Relaxed structures from a DFT study of the aqueous cleavage of the Ga-N bond of GaCl2(H2O)-NH2 (a cluster model of GaN) by acid hydrolysis with H3O⁺; 3 further explicit waters, hydrolysis

They can include metastable forms and fragments. Learned potentials proposed many of the starting structures.

The reactants' complex (2 Cl, 1 Ga, 13 H, 1 N and 5 O atoms, charge +1, singlet), relaxed in B3LYP-D4 in a continuum of water:
22
pbc="F F F"
O -0.156 1.842 -0.817
Ga -1.634 -1.269 0.868
Cl -1.892 -3.44 0.866
Cl -3.04 -0.168 2.132
N -1.698 -0.568 -0.974
O 1.946 -1.634 -0.143
O 0.135 -0.899 1.48
O 0.513 1.685 1.876
O 1.62 0.183 -2.099
H -0.375 2.732 -1.13
H 0.077 1.933 0.135
H -2.659 -0.481 -1.321
H -1.249 0.371 -1.005
H -1.188 -1.176 -1.625
H 1.754 -2.513 -0.506
H 0.881 -1.219 0.834
H 1.868 -1.001 -0.909
H 0.309 0.07 1.682
H 1.404 1.958 2.149
H -0.091 2.08 2.527
H 2.436 0.649 -2.336
H 1.039 0.865 -1.684

The products' complex (2 Cl, 1 Ga, 13 H, 1 N and 5 O atoms, charge +1, singlet), relaxed in B3LYP-D4 in a continuum of water:
22
pbc="F F F"
O 1.581 0.218 -0.385
Ga 0.714 1.926 -0.21
Cl 0.84 2.912 -2.172
Cl 1.811 2.992 1.37
N -1.637 -1.02 -0.749
O -1.012 1.482 0.287
O 0.694 -1.174 -2.462
O -0.981 0.065 2.616
O 1.134 -1.295 1.632
H 1.309 -0.305 -1.196
H 1.446 -0.399 0.428
H -2.562 -1.107 -1.183
H -0.896 -1.199 -1.454
H -1.556 -1.704 0.01
H -1.645 2.212 0.205
H -1.502 -0.051 -0.364
H 0.691 -0.696 -3.307
H 1.144 -2.015 -2.642
H -1.05 0.676 1.839
H -0.778 0.636 3.373
H 0.387 -0.832 2.099
H 1.867 -1.321 2.266
